Relaxed structures from a DFT study of the bcc W(110) / 3.5 Si atoms per nm² / bcc W(110) junction

They can include metastable forms and reference structures, such as a clean host or a free molecule. Learned potentials proposed many of the starting structures, and made any amorphous part.

The stack (2 Si and 78 W atoms), relaxed in r2SCAN under constraints:
80
Lattice="7.7624 0 0 2.5875 7.3185 0 0 0 34" pbc="T T F"
W 3.881 0 6.5
W 1.294 0.915 6.5
W 6.469 1.83 6.5
W 3.881 2.744 6.5
W 1.294 3.659 6.5
W 6.469 4.574 6.5
W 3.881 5.489 6.5
W 9.056 6.404 6.5
W 0 0 8.741
W 5.175 0.915 8.741
W 2.587 1.83 8.741
W 7.762 2.744 8.741
W 5.175 3.659 8.741
W 2.587 4.574 8.741
W 7.762 5.489 8.741
W 5.175 6.404 8.741
W 3.882 0 10.992
W 1.294 0.915 10.992
W 6.468 1.83 10.987
W 3.882 2.745 10.983
W 1.294 3.66 10.989
W 6.47 4.574 10.989
W 3.881 5.489 10.983
W 9.058 6.403 10.987
W 5.174 0.917 13.221
W 2.581 1.831 13.223
W 7.757 2.746 13.226
W 5.174 3.665 13.229
W 2.59 4.568 13.229
W 7.77 5.488 13.226
W 5.183 6.403 13.223
W 2.59 7.317 13.221
W 3.874 0.001 15.456
W 1.304 0.914 15.456
W 6.479 1.818 15.47
W 3.899 2.729 15.463
W 9.056 3.663 15.453
W 6.471 4.571 15.453
W 3.865 5.505 15.463
W 9.048 6.416 15.47
Si 5.091 0.941 17.664
W 2.569 1.832 17.67
W 7.752 2.746 17.672
W 5.158 3.657 17.67
W 2.609 4.576 17.671
W 7.776 5.487 17.672
W 5.197 6.402 17.67
Si 2.676 7.293 17.664
W 3.877 0.004 19.889
W 1.303 0.911 19.889
W 6.48 1.82 19.876
W 3.899 2.731 19.884
W 1.295 3.662 19.893
W 6.472 4.571 19.893
W 3.868 5.502 19.884
W 9.05 6.413 19.876
W 0.004 0 22.12
W 5.176 0.915 22.12
W 2.584 1.83 22.117
W 7.759 2.746 22.115
W 5.176 3.665 22.113
W 2.592 4.568 22.113
W 7.771 5.488 22.115
W 5.184 6.404 22.117
W 3.884 0.001 24.36
W 1.297 0.915 24.36
W 6.471 1.83 24.36
W 3.884 2.745 24.36
W 1.297 3.66 24.36
W 6.471 4.575 24.36
W 3.884 5.489 24.36
W 9.059 6.404 24.36
W 0.003 0.001 26.601
W 5.178 0.915 26.601
W 2.59 1.83 26.601
W 7.765 2.745 26.601
W 5.178 3.66 26.601
W 2.59 4.575 26.601
W 7.765 5.489 26.601
W 5.178 6.404 26.601

The stack (2 Si and 78 W atoms), relaxed in r2SCAN under constraints:
80
Lattice="7.7624 0 0 2.5875 7.3185 0 0 0 34" pbc="T T F"
W 3.881 0 6.5
W 1.294 0.915 6.5
W 6.469 1.83 6.5
W 3.881 2.744 6.5
W 1.294 3.659 6.5
W 6.469 4.574 6.5
W 3.881 5.489 6.5
W 9.056 6.404 6.5
W 0 0 8.741
W 5.175 0.915 8.741
W 2.587 1.83 8.741
W 7.762 2.744 8.741
W 5.175 3.659 8.741
W 2.587 4.574 8.741
W 7.762 5.489 8.741
W 5.175 6.404 8.741
W 3.88 0.003 10.983
W 1.293 0.915 10.99
W 6.466 1.832 10.982
W 3.882 2.743 10.999
W 1.294 3.657 10.978
W 6.468 4.574 10.991
W 3.883 5.488 10.978
W 9.056 6.403 10.981
W 0.007 0.007 13.202
W 5.188 0.899 13.242
W 2.587 1.836 13.213
W 7.755 2.745 13.225
W 5.169 3.662 13.212
W 2.579 4.585 13.239
W 7.755 5.483 13.202
W 5.177 6.412 13.225
W 3.875 0.014 15.443
W 1.265 0.911 15.445
W 6.455 1.841 15.446
W 9.055 3.661 15.438
W 6.483 4.597 15.444
W 3.878 5.491 15.437
Si 9.071 6.384 15.417
W 3.89 2.733 15.469
W 2.55 4.624 17.633
W 7.74 0.024 17.66
Si 5.132 0.973 17.685
W 2.562 1.866 17.666
W 7.719 2.76 17.659
W 5.148 3.696 17.665
W 7.748 5.516 17.657
W 5.175 6.446 17.658
W 3.846 0.032 19.901
W 1.263 0.945 19.877
W 6.447 1.874 19.901
W 3.861 2.772 19.864
W 9.034 3.695 19.891
W 6.448 4.612 19.878
W 3.854 5.521 19.89
W 9.015 6.458 19.861
W 7.735 0.036 22.12
W 5.146 0.954 22.122
W 2.557 1.869 22.124
W 7.734 2.783 22.112
W 5.146 3.7 22.125
W 2.558 4.614 22.103
W 7.736 5.525 22.121
W 5.147 6.442 22.112
W 3.853 0.039 24.362
W 1.265 0.954 24.362
W 6.44 1.868 24.362
W 3.853 2.783 24.362
W 9.028 3.698 24.362
W 6.44 4.613 24.362
W 3.853 5.528 24.362
W 9.028 6.442 24.362
W 7.734 0.039 26.603
W 5.146 0.954 26.603
W 2.559 1.868 26.603
W 7.734 2.783 26.603
W 5.146 3.698 26.603
W 2.559 4.613 26.603
W 7.734 5.528 26.603
W 5.146 6.442 26.603

The stack (2 Si and 78 W atoms), relaxed in r2SCAN under constraints:
80
Lattice="7.7624 0 0 2.5875 7.3185 0 0 0 34" pbc="T T F"
W 3.881 0 6.5
W 1.294 0.915 6.5
W 6.469 1.83 6.5
W 3.881 2.744 6.5
W 1.294 3.659 6.5
W 6.469 4.574 6.5
W 3.881 5.489 6.5
W 9.056 6.404 6.5
W 0 0 8.741
W 5.175 0.915 8.741
W 2.587 1.83 8.741
W 7.762 2.744 8.741
W 5.175 3.659 8.741
W 2.587 4.574 8.741
W 7.762 5.489 8.741
W 5.175 6.404 8.741
W 1.292 0.918 10.977
W 6.468 1.829 10.998
W 3.881 2.744 10.977
W 1.294 3.659 10.998
W 6.47 4.571 10.977
W 3.886 5.492 10.988
W 9.056 6.404 10.98
W 6.464 7.315 10.988
W 5.183 0.922 13.197
W 2.601 1.809 13.231
W 7.762 2.744 13.2
W 5.161 3.679 13.231
W 2.579 4.566 13.197
W 7.746 5.507 13.232
W 5.175 6.404 13.209
W 2.604 7.3 13.232
Si 3.937 0.038 15.437
W 1.294 0.916 15.429
W 6.465 1.828 15.429
W 3.881 2.744 15.43
W 1.297 3.661 15.429
W 6.467 4.572 15.429
Si 3.825 5.451 15.437
W 9.056 6.404 15.428
W 2.602 1.807 17.621
W 5.159 3.682 17.621
W 7.744 5.51 17.62
W 5.175 6.404 17.647
W 2.605 7.297 17.62
W 5.184 0.922 17.66
W 7.762 2.744 17.656
W 2.578 4.567 17.66
W 1.29 0.919 19.882
W 6.467 1.829 19.86
W 3.881 2.744 19.882
W 1.294 3.659 19.86
W 6.471 4.57 19.882
W 3.886 5.492 19.87
W 9.056 6.403 19.88
W 6.463 7.315 19.87
W 7.761 0.001 22.107
W 5.175 0.914 22.116
W 2.586 1.831 22.106
W 7.762 2.744 22.119
W 5.176 3.658 22.106
W 2.587 4.574 22.116
W 7.763 5.487 22.107
W 5.174 6.403 22.111
W 3.881 0 24.358
W 1.293 0.915 24.358
W 6.468 1.829 24.358
W 3.881 2.744 24.358
W 1.293 3.659 24.358
W 6.468 4.574 24.358
W 3.881 5.489 24.358
W 9.056 6.403 24.358
W -0.001 0 26.599
W 5.174 0.915 26.599
W 2.587 1.829 26.599
W 7.762 2.744 26.599
W 5.174 3.659 26.599
W 2.587 4.574 26.599
W 7.762 5.489 26.599
W 5.174 6.403 26.599

One of the parted halves (2 Si and 46 W atoms), relaxed in r2SCAN with the first 16 atoms held:
48
Lattice="7.7624 0 0 2.5875 7.3185 0 0 0 34" pbc="T T F"
W 3.853 0.039 24.362
W 1.265 0.954 24.362
W 6.44 1.868 24.362
W 3.853 2.783 24.362
W 9.028 3.698 24.362
W 6.44 4.613 24.362
W 3.853 5.528 24.362
W 9.028 6.442 24.362
W 7.734 0.039 26.603
W 5.146 0.954 26.603
W 2.559 1.868 26.603
W 7.734 2.783 26.603
W 5.146 3.698 26.603
W 2.559 4.613 26.603
W 7.734 5.528 26.603
W 5.146 6.442 26.603
W 1.266 0.956 15.506
W 6.44 1.868 15.481
W 3.852 2.781 15.506
W 8.973 3.776 15.493
Si 6.296 4.513 15.453
W 3.852 5.527 15.484
Si 9.172 6.544 15.453
W 6.493 7.28 15.493
W 5.174 0.913 17.61
W 2.559 1.868 17.604
W 7.706 2.823 17.611
W 2.529 4.651 17.609
W 5.176 6.403 17.608
W 7.761 0.059 17.666
W 5.119 3.677 17.666
W 7.734 5.527 17.675
W 3.846 0.049 19.88
W 1.271 0.957 19.868
W 6.44 1.868 19.884
W 3.846 2.779 19.869
W 9.035 3.687 19.88
W 6.443 4.616 19.888
W 3.853 5.527 19.884
W 9.024 6.439 19.888
W 7.737 0.041 22.118
W 5.146 0.954 22.113
W 2.559 1.868 22.125
W 7.734 2.782 22.113
W 5.143 3.696 22.118
W 2.559 4.611 22.115
W 7.734 5.527 22.113
W 5.146 6.444 22.115

One of the parted halves (2 Si and 46 W atoms), relaxed in r2SCAN with the first 16 atoms held:
48
Lattice="7.7624 0 0 2.5875 7.3185 0 0 0 34" pbc="T T F"
W 3.881 0 6.5
W 1.294 0.915 6.5
W 6.469 1.83 6.5
W 3.881 2.744 6.5
W 1.294 3.659 6.5
W 6.469 4.574 6.5
W 3.881 5.489 6.5
W 9.056 6.404 6.5
W 0 0 8.741
W 5.175 0.915 8.741
W 2.587 1.83 8.741
W 7.762 2.744 8.741
W 5.175 3.659 8.741
W 2.587 4.574 8.741
W 7.762 5.489 8.741
W 5.175 6.404 8.741
W 3.88 0 10.986
W 1.296 0.916 10.987
W 6.469 1.829 10.992
W 3.878 2.743 10.981
W 1.296 3.661 10.981
W 6.467 4.575 10.992
W 3.878 5.488 10.987
W 9.057 6.404 10.986
W 5.17 0.919 13.211
W 2.583 1.837 13.231
W 7.762 2.738 13.221
W 5.174 3.667 13.221
W 2.59 4.568 13.231
W 7.765 5.486 13.211
W 5.171 6.412 13.227
W 2.59 7.311 13.227
W 1.29 0.911 15.49
W 6.471 1.829 15.452
W 3.904 2.727 15.485
W 9.031 3.678 15.485
W 6.465 4.576 15.452
W 3.883 5.494 15.49
W 9.042 6.422 15.464
W 6.481 7.301 15.464
W 2.615 1.853 17.605
W 7.745 2.7 17.616
W 5.189 3.705 17.616
W 2.557 4.552 17.604
Si 7.792 5.381 17.65
W 5.18 6.424 17.614
W 10.342 7.3 17.613
Si 5.143 1.025 17.65

One of the parted halves (1 Si and 39 W atoms), relaxed in r2SCAN with the first 16 atoms held:
40
Lattice="7.7624 0 0 2.5875 7.3185 0 0 0 34" pbc="T T F"
W 3.881 0 6.5
W 1.294 0.915 6.5
W 6.469 1.83 6.5
W 3.881 2.744 6.5
W 1.294 3.659 6.5
W 6.469 4.574 6.5
W 3.881 5.489 6.5
W 9.056 6.404 6.5
W 0 0 8.741
W 5.175 0.915 8.741
W 2.587 1.83 8.741
W 7.762 2.744 8.741
W 5.175 3.659 8.741
W 2.587 4.574 8.741
W 7.762 5.489 8.741
W 5.175 6.404 8.741
W 3.876 0.003 10.98
W 1.292 0.914 10.985
W 6.467 1.835 10.98
W 3.881 2.744 10.998
W 1.295 3.654 10.979
W 6.47 4.575 10.985
W 3.886 5.485 10.979
W 9.056 6.404 10.972
W 0.007 0.006 13.206
W 5.193 0.888 13.236
W 2.58 1.827 13.236
W 7.762 2.745 13.242
W 5.181 3.662 13.236
W 2.569 4.6 13.235
W 7.754 5.482 13.206
W 5.174 6.404 13.242
W 3.901 0.017 15.376
W 1.279 0.91 15.395
W 6.442 1.82 15.382
W 3.881 2.746 15.361
W 1.32 3.671 15.381
W 6.482 4.58 15.395
W 3.857 5.473 15.377
Si 9.054 6.404 15.446

One of the parted halves (1 Si and 39 W atoms), relaxed in r2SCAN with the first 16 atoms held:
40
Lattice="7.7624 0 0 2.5875 7.3185 0 0 0 34" pbc="T T F"
W 3.853 0.039 24.362
W 1.265 0.954 24.362
W 6.44 1.868 24.362
W 3.853 2.783 24.362
W 9.028 3.698 24.362
W 6.44 4.613 24.362
W 3.853 5.528 24.362
W 9.028 6.442 24.362
W 7.734 0.039 26.603
W 5.146 0.954 26.603
W 2.559 1.868 26.603
W 7.734 2.783 26.603
W 5.146 3.698 26.603
W 2.559 4.613 26.603
W 7.734 5.528 26.603
W 5.146 6.442 26.603
W 7.712 0.021 17.727
Si 5.147 0.954 17.655
W 2.581 1.883 17.727
W 7.719 2.776 17.709
W 5.121 3.687 17.722
W 2.558 4.612 17.743
W 7.759 5.538 17.722
W 5.16 6.447 17.708
W 3.845 0.032 19.897
W 1.265 0.952 19.862
W 6.448 1.874 19.897
W 3.871 2.756 19.868
W 9.021 3.694 19.867
W 6.44 4.612 19.861
W 3.859 5.53 19.868
W 9.009 6.468 19.868
W 7.738 0.035 22.124
W 5.146 0.953 22.131
W 2.554 1.871 22.123
W 7.732 2.781 22.118
W 5.145 3.703 22.123
W 2.559 4.612 22.105
W 7.735 5.522 22.123
W 5.148 6.443 22.117

One of the parted halves (2 Si and 46 W atoms), relaxed in r2SCAN with the first 16 atoms held:
48
Lattice="7.7624 0 0 2.5875 7.3185 0 0 0 34" pbc="T T F"
W 3.881 0 6.5
W 1.294 0.915 6.5
W 6.469 1.83 6.5
W 3.881 2.744 6.5
W 1.294 3.659 6.5
W 6.469 4.574 6.5
W 3.881 5.489 6.5
W 9.056 6.404 6.5
W 0 0 8.741
W 5.175 0.915 8.741
W 2.587 1.83 8.741
W 7.762 2.744 8.741
W 5.175 3.659 8.741
W 2.587 4.574 8.741
W 7.762 5.489 8.741
W 5.175 6.404 8.741
W 3.88 0 10.986
W 1.296 0.916 10.987
W 6.469 1.829 10.992
W 3.878 2.743 10.981
W 1.296 3.661 10.981
W 6.467 4.575 10.992
W 3.878 5.488 10.987
W 9.057 6.404 10.986
W 5.17 0.919 13.211
W 2.583 1.837 13.23
W 7.762 2.738 13.221
W 5.174 3.667 13.221
W 2.59 4.568 13.231
W 7.765 5.486 13.211
W 5.171 6.412 13.227
W 2.59 7.311 13.227
W 1.29 0.911 15.49
W 6.471 1.829 15.452
W 3.904 2.727 15.485
W 9.031 3.678 15.485
W 6.464 4.576 15.452
W 3.883 5.494 15.49
W 9.042 6.422 15.464
W 6.481 7.301 15.464
Si 5.143 1.026 17.65
W 2.616 1.853 17.604
W 7.745 2.699 17.616
W 5.189 3.706 17.616
W 2.557 4.552 17.604
Si 7.792 5.38 17.648
W 5.18 6.424 17.613
W 2.58 7.3 17.613

One of the parted halves (32 W atoms), relaxed in r2SCAN with the first 16 atoms held:
32
Lattice="7.7624 0 0 2.5875 7.3185 0 0 0 34" pbc="T T F"
W 3.853 0.039 24.362
W 1.265 0.954 24.362
W 6.44 1.868 24.362
W 3.853 2.783 24.362
W 9.028 3.698 24.362
W 6.44 4.613 24.362
W 3.853 5.528 24.362
W 9.028 6.442 24.362
W 7.734 0.039 26.603
W 5.146 0.954 26.603
W 2.559 1.868 26.603
W 7.734 2.783 26.603
W 5.146 3.698 26.603
W 2.559 4.613 26.603
W 7.734 5.528 26.603
W 5.146 6.442 26.603
W 3.853 0.039 19.949
W 1.265 0.953 19.949
W 6.44 1.868 19.949
W 3.853 2.783 19.949
W 9.028 3.698 19.949
W 6.44 4.613 19.949
W 3.853 5.528 19.949
W 9.027 6.442 19.948
W 7.734 0.039 22.109
W 5.147 0.954 22.109
W 2.559 1.868 22.109
W 7.734 2.783 22.109
W 5.146 3.698 22.109
W 2.559 4.613 22.109
W 7.734 5.528 22.109
W 5.146 6.442 22.109

One of the parted halves (2 Si and 46 W atoms), relaxed in r2SCAN with the first 16 atoms held:
48
Lattice="7.7624 0 0 2.5875 7.3185 0 0 0 34" pbc="T T F"
W 3.853 0.039 24.362
W 1.265 0.954 24.362
W 6.44 1.868 24.362
W 3.853 2.783 24.362
W 9.028 3.698 24.362
W 6.44 4.613 24.362
W 3.853 5.528 24.362
W 9.028 6.442 24.362
W 7.734 0.039 26.603
W 5.146 0.954 26.603
W 2.559 1.868 26.603
W 7.734 2.783 26.603
W 5.146 3.698 26.603
W 2.559 4.613 26.603
W 7.734 5.528 26.603
W 5.146 6.442 26.603
Si 3.745 0.103 15.454
W 1.208 0.953 15.491
W 6.42 1.872 15.493
W 3.817 2.76 15.501
W 9.06 3.725 15.5
W 6.457 4.612 15.492
W 3.907 5.531 15.491
Si 9.136 6.383 15.452
W 5.157 0.936 17.642
W 2.567 1.842 17.619
W 7.728 2.786 17.615
W 5.15 3.698 17.615
W 2.549 4.642 17.619
W 7.722 5.549 17.641
W 7.732 0.044 17.653
W 5.147 6.44 17.653
W 3.851 0.045 19.894
W 1.259 0.957 19.883
W 6.434 1.874 19.876
W 3.847 2.79 19.874
W 9.032 3.693 19.874
W 6.445 4.609 19.876
W 3.858 5.526 19.883
W 9.029 6.438 19.893
W 7.733 0.041 22.112
W 5.147 0.955 22.118
W 2.561 1.87 22.123
W 7.735 2.785 22.115
W 5.145 3.697 22.115
W 2.556 4.612 22.123
W 7.732 5.527 22.118
W 5.146 6.441 22.112
